Relaxed structures from a DFT study of these cases:
- MoF6 adsorbed on a full inhibitor layer of acetic acid (bound by AcOH → C2H3O2* + ½ H2; 5.6 per nm²) on bare TiN(100)
- the reaction [C2H3O2]* + MoF6 → F* + [C2H3O2]MoF5* at a full inhibitor layer of acetic acid (bound by AcOH → C2H3O2* + ½ H2; 5.6 per nm²) on bare TiN(100)
- the reaction MoF6 → MoF5* + F* at a full inhibitor layer of acetic acid (bound by AcOH → C2H3O2* + ½ H2; 5.6 per nm²) on bare TiN(100)
- MoF6 adsorbed on a full inhibitor layer of acetic acid (bound by AcOH → C2H3O2* + ½ H2; 5.6 per nm²), less one molecule per cell, on bare TiN(100)
- the reaction [C2H3O2]* + MoF6 → F* + [C2H3O2]MoF5* at a full inhibitor layer of acetic acid (bound by AcOH → C2H3O2* + ½ H2; 5.6 per nm²), less one molecule per cell, on bare TiN(100)

They can include metastable forms and reference structures, such as a clean host or a free molecule. Learned potentials proposed many of the starting structures, and made any amorphous part.

A slab (C20F6H30MoN80O20Ti80), relaxed in r2SCAN+rVV10 with the first 80 atoms held:
237
Lattice="13.3585 0 0 0 13.3585 0 0 0 27.5" pbc="T T F"
N 0 0 6
N 6.679 0 6
Ti 4.676 0.668 6
Ti 11.355 0.668 6
N 2.672 1.336 6
N 9.351 1.336 6
Ti 0.668 2.004 6
Ti 7.347 2.004 6
N 5.343 2.672 6
N 12.023 2.672 6
Ti 3.34 3.34 6
Ti 10.019 3.34 6
N 1.336 4.008 6
N 8.015 4.008 6
Ti 6.011 4.676 6
Ti 12.691 4.676 6
N 4.008 5.343 6
N 10.687 5.343 6
Ti 2.004 6.011 6
Ti 8.683 6.011 6
N 0 6.679 6
N 6.679 6.679 6
Ti 4.676 7.347 6
Ti 11.355 7.347 6
N 2.672 8.015 6
N 9.351 8.015 6
Ti 0.668 8.683 6
Ti 7.347 8.683 6
N 5.343 9.351 6
N 12.023 9.351 6
Ti 3.34 10.019 6
Ti 10.019 10.019 6
N 1.336 10.687 6
N 8.015 10.687 6
Ti 6.011 11.355 6
Ti 12.691 11.355 6
N 4.008 12.023 6
N 10.687 12.023 6
Ti 2.004 12.691 6
Ti 8.683 12.691 6
Ti 0 0 8.112
Ti 6.679 0 8.112
N 4.676 0.668 8.112
N 11.355 0.668 8.112
Ti 2.672 1.336 8.112
Ti 9.351 1.336 8.112
N 0.668 2.004 8.112
N 7.347 2.004 8.112
Ti 5.343 2.672 8.112
Ti 12.023 2.672 8.112
N 3.34 3.34 8.112
N 10.019 3.34 8.112
Ti 1.336 4.008 8.112
Ti 8.015 4.008 8.112
N 6.011 4.676 8.112
N 12.691 4.676 8.112
Ti 4.008 5.343 8.112
Ti 10.687 5.343 8.112
N 2.004 6.011 8.112
N 8.683 6.011 8.112
Ti 0 6.679 8.112
Ti 6.679 6.679 8.112
N 4.676 7.347 8.112
N 11.355 7.347 8.112
Ti 2.672 8.015 8.112
Ti 9.351 8.015 8.112
N 0.668 8.683 8.112
N 7.347 8.683 8.112
Ti 5.343 9.351 8.112
Ti 12.023 9.351 8.112
N 3.34 10.019 8.112
N 10.019 10.019 8.112
Ti 1.336 10.687 8.112
Ti 8.015 10.687 8.112
N 6.011 11.355 8.112
N 12.691 11.355 8.112
Ti 4.008 12.023 8.112
Ti 10.687 12.023 8.112
N 2.004 12.691 8.112
N 8.683 12.691 8.112
Ti 4.678 0.673 10.223
Ti 11.354 0.663 10.227
Ti 0.661 2.008 10.224
Ti 7.359 1.994 10.222
Ti 3.341 3.347 10.223
Ti 10.023 3.34 10.228
Ti 6.012 4.675 10.209
Ti 12.691 4.676 10.241
Ti 2.001 6.011 10.23
Ti 8.683 6.004 10.222
Ti 11.363 7.344 10.225
Ti 4.665 7.358 10.223
Ti 0.668 8.688 10.228
Ti 7.345 8.678 10.223
Ti 3.34 10.024 10.232
Ti 10.012 10.011 10.219
Ti 6.011 11.355 10.219
Ti 12.69 11.354 10.219
Ti 2.011 12.699 10.22
Ti 8.682 12.686 10.229
N 0.002 0 10.255
N 2.671 1.344 10.254
N 9.356 1.331 10.264
N 5.348 2.672 10.252
N 12.021 2.672 10.263
N 1.335 4.008 10.263
N 8.016 4.002 10.254
N 4.007 5.349 10.253
N 10.689 5.343 10.263
N 0.003 6.68 10.264
N 6.675 6.679 10.25
N 2.667 8.02 10.261
N 9.352 8.007 10.255
N 5.342 9.353 10.258
N 12.02 9.351 10.255
N 1.339 10.692 10.257
N 8.013 10.684 10.257
N 4.009 12.026 10.255
N 10.683 12.017 10.259
N 6.681 13.356 10.259
N 6.012 4.675 12.236
N 6.011 11.355 12.243
N 12.691 11.355 12.243
N 11.367 0.631 12.291
N 4.667 0.706 12.279
N 0.645 1.992 12.291
N 7.366 1.971 12.283
N 3.373 3.359 12.292
N 10.006 3.363 12.288
N 2.018 5.99 12.295
N 8.651 5.992 12.29
N 4.658 7.379 12.286
N 11.379 7.36 12.291
N 7.355 8.644 12.282
N 0.655 8.72 12.294
N 9.987 9.993 12.279
N 2.034 12.716 12.28
Ti 9.359 1.32 12.394
Ti 2.679 1.357 12.367
Ti 5.353 2.68 12.365
Ti 12.019 2.673 12.389
Ti 1.337 4.004 12.384
Ti 8.011 4.004 12.367
N 12.692 4.675 12.37
Ti 4.013 5.348 12.363
Ti 10.687 5.348 12.384
Ti 0.008 6.682 12.386
Ti 6.67 6.672 12.357
Ti 2.665 8.033 12.38
Ti 9.343 7.994 12.37
Ti 5.338 9.356 12.378
Ti 12.022 9.357 12.374
N 3.341 10.031 12.361
Ti 1.341 10.703 12.374
Ti 8.012 10.671 12.377
Ti 4.009 12.036 12.372
Ti 10.681 12.007 12.382
N 8.681 12.679 12.358
Ti 0.001 13.353 12.368
Ti 6.683 13.352 12.38
O 9.698 1.49 14.373
O 2.552 1.678 14.377
O 11.707 2.482 14.366
O 5.702 2.796 14.373
O 1.537 3.681 14.384
O 7.709 3.795 14.364
O 4.326 5.538 14.369
O 10.491 5.672 14.375
O 6.336 6.536 14.368
O 0.324 6.875 14.382
O 9.47 7.671 14.38
O 2.333 7.877 14.382
O 5.691 9.491 14.375
O 11.813 9.649 14.366
O 7.716 10.451 14.361
O 1.204 11.052 14.374
O 10.813 11.653 14.363
O 4.293 12.255 14.362
O 0.196 13.056 14.366
O 6.311 13.23 14.366
C 6.764 3.183 14.949
C 10.717 1.959 14.966
C 2.075 2.695 14.966
C 5.296 6.108 14.95
C 9.958 6.657 14.965
C 1.321 7.392 14.969
C 6.731 9.922 14.958
C 11.226 10.61 14.954
C 0.762 12.086 14.956
C 5.265 12.82 14.952
C 6.936 2.864 16.398
C 5.185 6.322 16.428
C 6.823 9.788 16.443
C 10.982 10.506 16.421
C 0.949 12.182 16.437
C 5.153 13.035 16.424
H 7.415 1.88 16.453
C 10.772 1.858 16.45
C 2.197 2.751 16.457
C 9.874 6.594 16.457
C 1.314 7.401 16.465
H 4.633 0.628 16.569
H 4.616 7.245 16.572
H 9.912 10.34 16.566
H 1.966 12.549 16.604
H 10.977 0.817 16.709
H 3.18 3.172 16.688
H 9.045 5.928 16.71
H 7.455 8.921 16.656
H 1.733 6.45 16.805
H 0.295 7.472 16.839
H 1.932 8.211 16.846
H 2.149 1.753 16.888
H 9.808 2.096 16.894
H 11.559 2.49 16.853
H 5.977 2.796 16.907
H 1.432 3.396 16.882
H 7.591 3.581 16.887
H 4.632 5.509 16.896
H 10.783 6.152 16.864
H 6.164 6.446 16.884
H 9.688 7.575 16.886
H 5.843 9.627 16.886
H 11.542 9.683 16.858
H 7.312 10.66 16.873
H 0.871 11.2 16.899
H 11.209 11.446 16.921
H 4.558 12.248 16.885
H 0.244 12.882 16.879
H 6.132 13.1 16.888
F 8.537 12.766 17.052
F 10.598 12.955 18.698
F 8.532 1.272 18.879
F 8.934 10.905 18.858
Mo 8.741 12.768 18.926
F 6.888 12.556 19.086
F 8.94 12.784 20.764

A slab (C20F6H30MoN80O20Ti80), relaxed in r2SCAN+rVV10 with the first 80 atoms held:
237
Lattice="13.3585 0 0 0 13.3585 0 0 0 27.5" pbc="T T F"
N 0 0 6
N 6.679 0 6
Ti 4.676 0.668 6
Ti 11.355 0.668 6
N 2.672 1.336 6
N 9.351 1.336 6
Ti 0.668 2.004 6
Ti 7.347 2.004 6
N 5.343 2.672 6
N 12.023 2.672 6
Ti 3.34 3.34 6
Ti 10.019 3.34 6
N 1.336 4.008 6
N 8.015 4.008 6
Ti 6.011 4.676 6
Ti 12.691 4.676 6
N 4.008 5.343 6
N 10.687 5.343 6
Ti 2.004 6.011 6
Ti 8.683 6.011 6
N 0 6.679 6
N 6.679 6.679 6
Ti 4.676 7.347 6
Ti 11.355 7.347 6
N 2.672 8.015 6
N 9.351 8.015 6
Ti 0.668 8.683 6
Ti 7.347 8.683 6
N 5.343 9.351 6
N 12.023 9.351 6
Ti 3.34 10.019 6
Ti 10.019 10.019 6
N 1.336 10.687 6
N 8.015 10.687 6
Ti 6.011 11.355 6
Ti 12.691 11.355 6
N 4.008 12.023 6
N 10.687 12.023 6
Ti 2.004 12.691 6
Ti 8.683 12.691 6
Ti 0 0 8.112
Ti 6.679 0 8.112
N 4.676 0.668 8.112
N 11.355 0.668 8.112
Ti 2.672 1.336 8.112
Ti 9.351 1.336 8.112
N 0.668 2.004 8.112
N 7.347 2.004 8.112
Ti 5.343 2.672 8.112
Ti 12.023 2.672 8.112
N 3.34 3.34 8.112
N 10.019 3.34 8.112
Ti 1.336 4.008 8.112
Ti 8.015 4.008 8.112
N 6.011 4.676 8.112
N 12.691 4.676 8.112
Ti 4.008 5.343 8.112
Ti 10.687 5.343 8.112
N 2.004 6.011 8.112
N 8.683 6.011 8.112
Ti 0 6.679 8.112
Ti 6.679 6.679 8.112
N 4.676 7.347 8.112
N 11.355 7.347 8.112
Ti 2.672 8.015 8.112
Ti 9.351 8.015 8.112
N 0.668 8.683 8.112
N 7.347 8.683 8.112
Ti 5.343 9.351 8.112
Ti 12.023 9.351 8.112
N 3.34 10.019 8.112
N 10.019 10.019 8.112
Ti 1.336 10.687 8.112
Ti 8.015 10.687 8.112
N 6.011 11.355 8.112
N 12.691 11.355 8.112
Ti 4.008 12.023 8.112
Ti 10.687 12.023 8.112
N 2.004 12.691 8.112
N 8.683 12.691 8.112
Ti 4.677 0.674 10.222
Ti 11.354 0.662 10.226
Ti 0.661 2.008 10.224
Ti 7.358 1.994 10.222
Ti 3.34 3.346 10.222
Ti 10.023 3.34 10.227
Ti 6.011 4.675 10.209
Ti 12.691 4.676 10.239
Ti 2 6.011 10.229
Ti 8.683 6.004 10.221
Ti 11.362 7.344 10.225
Ti 4.665 7.357 10.222
Ti 0.668 8.688 10.227
Ti 7.345 8.678 10.222
Ti 3.34 10.024 10.231
Ti 10.012 10.011 10.219
Ti 6.011 11.355 10.218
Ti 12.69 11.355 10.217
Ti 2.011 12.699 10.219
Ti 8.682 12.686 10.229
N 0.002 0.001 10.255
N 2.671 1.344 10.256
N 9.356 1.331 10.264
N 5.348 2.672 10.253
N 12.021 2.672 10.263
N 1.335 4.008 10.262
N 8.016 4.002 10.254
N 4.007 5.349 10.254
N 10.689 5.343 10.263
N 0.003 6.68 10.264
N 6.675 6.679 10.251
N 2.667 8.02 10.261
N 9.351 8.007 10.255
N 5.342 9.353 10.258
N 12.02 9.351 10.255
N 1.339 10.692 10.257
N 8.013 10.684 10.257
N 4.009 12.026 10.256
N 10.683 12.017 10.259
N 6.681 13.356 10.259
N 6.012 4.675 12.235
N 6.011 11.354 12.242
N 12.691 11.355 12.243
N 11.368 0.631 12.291
N 4.666 0.706 12.281
N 0.644 1.992 12.288
N 7.366 1.971 12.282
N 3.372 3.359 12.295
N 10.007 3.363 12.288
N 2.017 5.99 12.296
N 8.651 5.992 12.291
N 4.657 7.379 12.286
N 11.378 7.359 12.288
N 7.355 8.645 12.282
N 0.655 8.72 12.293
N 9.988 9.993 12.278
N 2.033 12.715 12.28
Ti 9.36 1.318 12.395
Ti 2.681 1.359 12.371
Ti 5.353 2.682 12.369
Ti 12.018 2.672 12.388
Ti 1.339 4.004 12.384
Ti 8.012 4.004 12.368
N 12.691 4.677 12.367
Ti 4.011 5.349 12.364
Ti 10.686 5.349 12.387
Ti 0.008 6.679 12.386
Ti 6.669 6.671 12.361
Ti 2.663 8.032 12.382
Ti 9.342 7.992 12.37
Ti 5.339 9.356 12.381
Ti 12.023 9.357 12.372
N 3.341 10.031 12.362
Ti 1.341 10.705 12.375
Ti 8.011 10.67 12.377
Ti 4.009 12.036 12.373
Ti 10.682 12.006 12.383
N 8.681 12.68 12.36
Ti 0.001 13.352 12.369
Ti 6.683 13.352 12.383
O 9.698 1.499 14.374
O 2.523 1.669 14.383
O 11.709 2.488 14.368
O 5.705 2.795 14.372
O 1.508 3.671 14.379
O 7.711 3.795 14.365
O 4.326 5.54 14.366
O 10.498 5.676 14.377
O 6.338 6.534 14.367
O 0.315 6.883 14.38
O 9.478 7.675 14.38
O 2.324 7.885 14.387
O 5.692 9.492 14.376
O 11.815 9.646 14.367
O 7.717 10.451 14.363
O 1.201 11.052 14.376
O 10.813 11.649 14.363
O 4.294 12.254 14.362
O 0.194 13.056 14.369
O 6.313 13.226 14.367
C 5.3 6.099 14.95
C 10.708 1.984 14.968
C 1.983 2.656 14.967
C 6.764 3.187 14.95
C 9.982 6.671 14.967
C 1.297 7.428 14.968
C 6.731 9.924 14.96
C 11.219 10.603 14.953
C 0.759 12.085 14.958
C 5.268 12.812 14.953
C 6.925 2.877 16.402
C 5.206 6.294 16.431
C 6.817 9.792 16.446
C 10.95 10.488 16.414
C 0.945 12.19 16.439
C 5.165 13.017 16.427
H 7.338 1.864 16.471
C 10.745 1.928 16.455
C 1.857 2.606 16.457
C 9.965 6.636 16.463
C 1.204 7.57 16.455
H 9.881 10.289 16.532
H 4.751 0.66 16.582
H 4.818 7.303 16.595
H 1.851 12.779 16.605
H 11.094 0.933 16.746
H 0.882 2.166 16.687
H 0.526 8.403 16.66
H 7.348 8.86 16.662
H 9.335 5.803 16.782
H 10.973 6.431 16.826
H 2.629 1.977 16.896
H 9.75 2.039 16.878
H 11.43 2.674 16.851
H 5.965 2.881 16.915
H 1.88 3.61 16.877
H 7.626 3.559 16.879
H 4.518 5.579 16.876
H 6.19 6.236 16.893
H 0.767 6.673 16.891
H 9.593 7.568 16.88
H 2.174 7.79 16.891
H 5.825 9.734 16.89
H 11.518 9.676 16.861
H 7.391 10.611 16.872
H 1.087 11.208 16.885
H 11.137 11.432 16.923
H 4.49 12.291 16.874
H 0.111 12.715 16.902
H 6.145 12.982 16.896
F 8.539 12.798 17.058
F 10.632 12.971 18.661
F 8.573 1.294 18.903
F 8.964 10.926 18.855
Mo 8.778 12.79 18.929
F 6.928 12.582 19.124
F 9.018 12.797 20.763

A slab (C20F6H30MoN80O20Ti80, net moment 0.9 μB), relaxed in r2SCAN+rVV10 with the first 80 atoms held:
237
Lattice="13.3585 0 0 0 13.3585 0 0 0 27.5" pbc="T T F"
N 0 0 6
N 6.679 0 6
Ti 4.676 0.668 6
Ti 11.355 0.668 6
N 2.672 1.336 6
N 9.351 1.336 6
Ti 0.668 2.004 6
Ti 7.347 2.004 6
N 5.343 2.672 6
N 12.023 2.672 6
Ti 3.34 3.34 6
Ti 10.019 3.34 6
N 1.336 4.008 6
N 8.015 4.008 6
Ti 6.011 4.676 6
Ti 12.691 4.676 6
N 4.008 5.343 6
N 10.687 5.343 6
Ti 2.004 6.011 6
Ti 8.683 6.011 6
N 0 6.679 6
N 6.679 6.679 6
Ti 4.676 7.347 6
Ti 11.355 7.347 6
N 2.672 8.015 6
N 9.351 8.015 6
Ti 0.668 8.683 6
Ti 7.347 8.683 6
N 5.343 9.351 6
N 12.023 9.351 6
Ti 3.34 10.019 6
Ti 10.019 10.019 6
N 1.336 10.687 6
N 8.015 10.687 6
Ti 6.011 11.355 6
Ti 12.691 11.355 6
N 4.008 12.023 6
N 10.687 12.023 6
Ti 2.004 12.691 6
Ti 8.683 12.691 6
Ti 0 0 8.112
Ti 6.679 0 8.112
N 4.676 0.668 8.112
N 11.355 0.668 8.112
Ti 2.672 1.336 8.112
Ti 9.351 1.336 8.112
N 0.668 2.004 8.112
N 7.347 2.004 8.112
Ti 5.343 2.672 8.112
Ti 12.023 2.672 8.112
N 3.34 3.34 8.112
N 10.019 3.34 8.112
Ti 1.336 4.008 8.112
Ti 8.015 4.008 8.112
N 6.011 4.676 8.112
N 12.691 4.676 8.112
Ti 4.008 5.343 8.112
Ti 10.687 5.343 8.112
N 2.004 6.011 8.112
N 8.683 6.011 8.112
Ti 0 6.679 8.112
Ti 6.679 6.679 8.112
N 4.676 7.347 8.112
N 11.355 7.347 8.112
Ti 2.672 8.015 8.112
Ti 9.351 8.015 8.112
N 0.668 8.683 8.112
N 7.347 8.683 8.112
Ti 5.343 9.351 8.112
Ti 12.023 9.351 8.112
N 3.34 10.019 8.112
N 10.019 10.019 8.112
Ti 1.336 10.687 8.112
Ti 8.015 10.687 8.112
N 6.011 11.355 8.112
N 12.691 11.355 8.112
Ti 4.008 12.023 8.112
Ti 10.687 12.023 8.112
N 2.004 12.691 8.112
N 8.683 12.691 8.112
Ti 4.678 0.673 10.221
Ti 11.353 0.663 10.225
Ti 0.661 2.008 10.223
Ti 7.358 1.994 10.221
Ti 3.341 3.346 10.221
Ti 10.023 3.339 10.227
Ti 6.011 4.675 10.208
Ti 12.691 4.676 10.239
Ti 2 6.011 10.228
Ti 8.683 6.004 10.22
Ti 11.362 7.344 10.224
Ti 4.665 7.357 10.221
Ti 0.668 8.688 10.226
Ti 7.345 8.678 10.221
Ti 3.34 10.024 10.23
Ti 10.012 10.011 10.219
Ti 6.012 11.355 10.217
Ti 12.69 11.355 10.217
Ti 2.011 12.699 10.218
Ti 8.682 12.686 10.228
N 0.002 0.001 10.255
N 2.671 1.344 10.255
N 9.356 1.331 10.264
N 5.348 2.672 10.253
N 12.021 2.672 10.264
N 1.335 4.008 10.262
N 8.016 4.002 10.254
N 4.007 5.349 10.253
N 10.689 5.343 10.263
N 0.003 6.68 10.264
N 6.675 6.679 10.25
N 2.667 8.02 10.261
N 9.352 8.007 10.255
N 5.342 9.353 10.258
N 12.02 9.351 10.255
N 1.339 10.692 10.258
N 8.013 10.684 10.258
N 4.009 12.026 10.256
N 10.683 12.017 10.259
N 6.681 13.356 10.26
N 6.012 4.675 12.234
N 6.011 11.354 12.241
N 12.691 11.355 12.241
N 11.368 0.631 12.289
N 4.666 0.706 12.278
N 0.645 1.992 12.289
N 7.366 1.971 12.282
N 3.373 3.359 12.292
N 10.006 3.363 12.287
N 2.018 5.99 12.293
N 8.651 5.991 12.29
N 4.658 7.379 12.285
N 11.379 7.36 12.289
N 7.355 8.645 12.28
N 0.655 8.72 12.293
N 9.987 9.993 12.277
N 2.034 12.716 12.279
Ti 9.359 1.319 12.398
Ti 2.68 1.357 12.37
Ti 5.353 2.682 12.368
Ti 12.018 2.673 12.391
Ti 1.338 4.003 12.383
Ti 8.012 4.005 12.369
N 12.691 4.676 12.37
Ti 4.012 5.349 12.365
Ti 10.687 5.348 12.388
Ti 0.009 6.681 12.387
Ti 6.669 6.671 12.36
Ti 2.664 8.033 12.382
Ti 9.342 7.993 12.371
Ti 5.339 9.356 12.381
Ti 12.023 9.357 12.375
N 3.341 10.031 12.361
Ti 1.34 10.704 12.378
Ti 8.011 10.669 12.382
Ti 4.009 12.036 12.375
Ti 10.682 12.007 12.386
N 8.681 12.68 12.357
Ti 0.001 13.353 12.369
Ti 6.683 13.352 12.385
O 9.701 1.491 14.37
O 2.547 1.679 14.377
O 11.71 2.48 14.363
O 5.704 2.795 14.371
O 1.536 3.683 14.38
O 7.71 3.794 14.362
O 4.326 5.537 14.368
O 10.492 5.675 14.377
O 6.336 6.534 14.366
O 0.327 6.872 14.38
O 9.469 7.672 14.376
O 2.336 7.871 14.381
O 5.689 9.49 14.371
O 11.814 9.647 14.36
O 7.713 10.448 14.359
O 1.198 11.052 14.372
O 10.815 11.65 14.359
O 4.293 12.254 14.358
O 0.193 13.056 14.364
O 6.308 13.229 14.364
C 6.769 3.177 14.949
C 10.721 1.956 14.966
C 2.069 2.696 14.966
C 5.299 6.102 14.95
C 9.956 6.66 14.966
C 1.327 7.379 14.968
C 6.728 9.92 14.959
C 11.227 10.607 14.953
C 0.749 12.082 14.957
C 5.263 12.82 14.952
H 7.421 1.857 16.438
C 10.777 1.851 16.447
C 6.948 2.844 16.392
C 5.196 6.304 16.429
C 6.816 9.79 16.443
C 10.981 10.498 16.415
C 0.915 12.166 16.441
C 5.147 13.036 16.422
C 2.179 2.75 16.457
C 9.864 6.6 16.457
C 1.33 7.367 16.465
H 4.618 0.625 16.564
H 4.64 7.233 16.585
H 9.912 10.319 16.559
H 1.929 12.53 16.628
H 10.978 0.808 16.707
H 3.162 3.164 16.698
H 9.016 5.957 16.709
H 7.459 8.932 16.662
H 1.756 6.413 16.789
H 0.314 7.43 16.847
H 2.119 1.752 16.886
H 9.813 2.085 16.895
H 11.564 2.482 16.852
H 5.993 2.777 16.909
H 1.415 3.401 16.876
H 7.612 3.551 16.884
H 4.636 5.495 16.893
H 10.758 6.136 16.869
H 6.179 6.414 16.882
H 9.701 7.587 16.884
H 1.948 8.173 16.853
H 5.836 9.619 16.881
H 11.548 9.68 16.853
H 7.293 10.667 16.875
H 0.829 11.18 16.892
H 11.188 11.44 16.923
H 4.555 12.247 16.882
H 0.201 12.861 16.88
H 6.122 13.106 16.893
F 8.538 12.742 16.985
F 10.632 12.935 18.605
F 8.532 1.227 18.78
F 8.95 10.84 18.774
Mo 8.756 12.716 18.858
F 6.88 12.508 19.013
F 8.982 12.633 20.682

A slab (C20F6H30MoN80O20Ti80), relaxed in r2SCAN+rVV10 with the first 80 atoms held:
237
Lattice="13.3585 0 0 0 13.3585 0 0 0 27.5" pbc="T T F"
N 0 0 6
N 6.679 0 6
Ti 4.676 0.668 6
Ti 11.355 0.668 6
N 2.672 1.336 6
N 9.351 1.336 6
Ti 0.668 2.004 6
Ti 7.347 2.004 6
N 5.343 2.672 6
N 12.023 2.672 6
Ti 3.34 3.34 6
Ti 10.019 3.34 6
N 1.336 4.008 6
N 8.015 4.008 6
Ti 6.011 4.676 6
Ti 12.691 4.676 6
N 4.008 5.343 6
N 10.687 5.343 6
Ti 2.004 6.011 6
Ti 8.683 6.011 6
N 0 6.679 6
N 6.679 6.679 6
Ti 4.676 7.347 6
Ti 11.355 7.347 6
N 2.672 8.015 6
N 9.351 8.015 6
Ti 0.668 8.683 6
Ti 7.347 8.683 6
N 5.343 9.351 6
N 12.023 9.351 6
Ti 3.34 10.019 6
Ti 10.019 10.019 6
N 1.336 10.687 6
N 8.015 10.687 6
Ti 6.011 11.355 6
Ti 12.691 11.355 6
N 4.008 12.023 6
N 10.687 12.023 6
Ti 2.004 12.691 6
Ti 8.683 12.691 6
Ti 0 0 8.112
Ti 6.679 0 8.112
N 4.676 0.668 8.112
N 11.355 0.668 8.112
Ti 2.672 1.336 8.112
Ti 9.351 1.336 8.112
N 0.668 2.004 8.112
N 7.347 2.004 8.112
Ti 5.343 2.672 8.112
Ti 12.023 2.672 8.112
N 3.34 3.34 8.112
N 10.019 3.34 8.112
Ti 1.336 4.008 8.112
Ti 8.015 4.008 8.112
N 6.011 4.676 8.112
N 12.691 4.676 8.112
Ti 4.008 5.343 8.112
Ti 10.687 5.343 8.112
N 2.004 6.011 8.112
N 8.683 6.011 8.112
Ti 0 6.679 8.112
Ti 6.679 6.679 8.112
N 4.676 7.347 8.112
N 11.355 7.347 8.112
Ti 2.672 8.015 8.112
Ti 9.351 8.015 8.112
N 0.668 8.683 8.112
N 7.347 8.683 8.112
Ti 5.343 9.351 8.112
Ti 12.023 9.351 8.112
N 3.34 10.019 8.112
N 10.019 10.019 8.112
Ti 1.336 10.687 8.112
Ti 8.015 10.687 8.112
N 6.011 11.355 8.112
N 12.691 11.355 8.112
Ti 4.008 12.023 8.112
Ti 10.687 12.023 8.112
N 2.004 12.691 8.112
N 8.683 12.691 8.112
N 0.004 0.002 10.246
Ti 4.687 0.666 10.222
Ti 11.353 0.665 10.218
Ti 0.663 2.01 10.221
Ti 7.35 1.982 10.221
Ti 3.341 3.34 10.225
Ti 10.022 3.344 10.223
Ti 6.012 4.675 10.209
Ti 12.693 4.676 10.239
Ti 2.001 6.009 10.228
Ti 8.682 6.008 10.217
Ti 11.362 7.342 10.223
Ti 4.665 7.358 10.224
Ti 0.668 8.687 10.229
Ti 7.342 8.678 10.221
Ti 3.341 10.023 10.236
Ti 10.013 10.01 10.216
Ti 6.005 11.372 10.232
Ti 12.69 11.355 10.208
Ti 2.021 12.699 10.227
Ti 8.673 12.689 10.219
N 2.676 1.342 10.263
N 9.356 1.334 10.256
N 5.347 2.67 10.256
N 12.021 2.673 10.26
N 1.337 4.008 10.263
N 8.015 4 10.254
N 4.007 5.347 10.254
N 10.689 5.343 10.259
N 0.003 6.679 10.262
N 6.674 6.679 10.25
N 2.667 8.02 10.262
N 9.351 8.008 10.253
N 12.02 9.349 10.252
N 5.343 9.358 10.267
N 1.338 10.693 10.257
N 8.01 10.684 10.251
N 4.008 12.024 10.271
N 10.681 12.019 10.253
N 6.681 13.356 10.258
N 6.013 4.676 12.232
N 12.679 11.358 12.233
Ti 13.356 0.008 12.347
N 11.365 0.635 12.282
N 4.682 0.687 12.311
N 0.644 1.994 12.283
N 7.37 1.973 12.261
N 3.375 3.354 12.296
N 10.008 3.361 12.286
N 2.018 5.99 12.295
N 8.652 5.99 12.29
N 4.66 7.382 12.292
N 11.377 7.359 12.289
N 7.357 8.646 12.278
N 0.651 8.719 12.296
N 3.332 10.019 12.349
N 9.99 9.995 12.273
N 6.015 11.374 12.273
N 2.019 12.717 12.284
N 8.692 12.68 12.321
Ti 9.365 1.319 12.369
Ti 2.678 1.35 12.388
Ti 5.354 2.677 12.375
Ti 12.014 2.674 12.383
Ti 1.339 4.001 12.388
Ti 8.017 4.011 12.368
N 12.692 4.675 12.367
Ti 10.688 5.348 12.376
Ti 4.011 5.35 12.365
Ti 0.008 6.68 12.382
Ti 6.667 6.67 12.361
Ti 2.66 8.033 12.381
Ti 9.34 7.99 12.366
Ti 5.351 9.351 12.382
Ti 12.015 9.353 12.363
Ti 1.32 10.711 12.364
Ti 8.02 10.681 12.356
Ti 4.002 12.031 12.427
Ti 10.695 12.005 12.366
Ti 6.69 -0.001 12.553
F 6.734 0.007 14.333
O 7.787 10.46 14.346
O 9.694 1.467 14.362
O 2.491 1.656 14.369
O 11.698 2.475 14.377
O 5.715 2.81 14.351
O 1.504 3.669 14.38
O 7.73 3.782 14.352
O 4.327 5.534 14.364
O 10.506 5.666 14.373
O 6.342 6.52 14.369
O 0.316 6.875 14.384
O 9.483 7.666 14.388
O 2.324 7.879 14.391
O 5.772 9.482 14.386
O 11.781 9.636 14.375
O 1.058 11.067 14.366
O 10.792 11.648 14.365
O 4.009 12.032 14.388
O 0.116 13.098 14.35
C 6.774 3.183 14.938
C 11.16 10.584 14.943
C 0.573 12.082 14.949
C 10.698 1.956 14.957
C 1.968 2.647 14.968
C 5.311 6.07 14.952
C 10.011 6.669 14.965
C 1.304 7.404 14.972
C 6.825 9.904 14.953
H 2.592 10.276 15.617
C 4.048 11.813 15.626
H 4.206 9.753 15.994
C 3.481 10.546 16.179
C 6.919 2.871 16.385
C 5.236 6.208 16.442
C 6.986 9.715 16.428
H 9.882 9.829 16.406
C 10.802 10.418 16.386
C 0.545 12.1 16.446
O 4.585 12.671 16.399
H 7.278 1.838 16.451
C 10.686 1.949 16.453
C 1.878 2.576 16.456
C 10.101 6.685 16.46
C 1.234 7.495 16.466
H 7.686 8.887 16.564
H 1.161 1.792 16.712
H 4.764 7.171 16.656
H 11.052 7.154 16.725
H 0.473 8.238 16.72
H 10.089 1.119 16.827
H 11.701 1.925 16.844
H 10.217 2.879 16.785
H 1.445 12.603 16.814
H 13.041 12.665 16.796
H 2.839 2.278 16.875
H 5.959 2.896 16.893
H 1.543 3.522 16.871
H 7.645 3.53 16.857
H 4.619 5.422 16.872
H 10.104 5.671 16.852
H 6.232 6.214 16.881
H 0.911 6.54 16.877
H 9.296 7.271 16.898
H 2.187 7.799 16.89
H 6.053 9.472 16.925
H 11.571 9.863 16.92
H 7.419 10.61 16.873
H 0.544 11.092 16.854
H 10.604 11.378 16.857
H 3.284 10.627 17.244
F 6.709 0.006 17.986
F 4.571 1.509 18.06
Mo 4.9 13.042 18.341
F 5.218 11.208 18.571
F 3.055 12.725 18.576
F 5.109 13.292 20.173
